Relaxed point defects in YPCaS (Pmmn)

Each is one defect in a periodic cell, named by the atoms that it adds and removes. Nearby atoms may have rearranged, and its site needn't be the most stable one. Unless it was free, the lattice is the bulk crystal's, which may come from another functional.

One S vacancy (Ca16P16S15Y16, net moment 1 μB), relaxed in r2SCAN:
63
Lattice="-8.0735 0 8.0882 -8.0735 0 -8.0882 24.2205 -11.3569 0" pbc="T T T"
Y 13.122 -9.954 -7.122
Y 1.009 -4.253 -7.121
S 11.103 -9.934 -5.095
S 15.148 -9.92 -5.077
Ca 7.073 -7.098 -5.058
S -0.999 -4.276 -5.077
S 3.017 -4.276 -5.077
Ca -5.045 -1.426 -5.07
Ca 17.156 -10.021 -3.026
Ca 9.083 -9.935 -3.023
Ca 13.116 -9.939 -3.021
S 5.029 -7.098 -2.991
S 9.083 -7.098 -2.993
Ca -3.031 -4.257 -3.021
Ca 5.049 -4.257 -3.021
Ca 1.009 -4.175 -3.026
S -7.064 -1.43 -3
S -3.028 -1.42 -3
P 7.065 -9.935 -0.971
P 11.1 -9.935 -0.971
P 15.145 -9.916 -0.992
P 19.167 -9.916 -0.992
Y 7.079 -7.098 -0.965
Y 11.086 -7.098 -0.965
P -5.047 -4.261 -0.971
P -1.002 -4.28 -0.992
P 3.02 -4.28 -0.992
P 7.065 -4.261 -0.971
Y -9.083 -1.426 -0.968
Y -5.046 -1.426 -0.968
Y -1.009 -1.413 -0.968
Y 3.11 -7.098 -0.891
P 1.009 -7.098 0.945
Y 13.117 -9.954 0.966
Y 9.083 -9.943 0.968
Y 17.156 -9.934 0.957
P 5.051 -7.098 0.984
P 9.083 -7.098 1.011
P 13.114 -7.098 0.984
Y 1.009 -4.262 0.957
Y -3.03 -4.242 0.966
Y 5.048 -4.242 0.966
P -11.101 -1.42 0.971
P -7.064 -1.417 0.972
P -3.028 -1.42 0.971
P 1.009 -1.422 0.972
S 11.091 -9.92 3.011
S 15.136 -9.934 2.993
Ca 3.019 -7.098 3.03
Ca 7.002 -7.098 2.977
Ca 11.163 -7.098 2.977
S -1.011 -4.262 2.993
S 3.029 -4.262 2.993
Ca -9.084 -1.413 3.018
Ca -5.045 -1.413 3.018
Ca -1.01 -1.426 3.018
Ca 13.123 -9.939 5.067
S 5.063 -7.098 5.097
Ca 1.009 -4.261 5.065
S -7.064 -1.409 5.088
S -3.028 -1.42 5.089
Y -5.046 -1.413 7.12
Y 6.982 -7.098 7.197
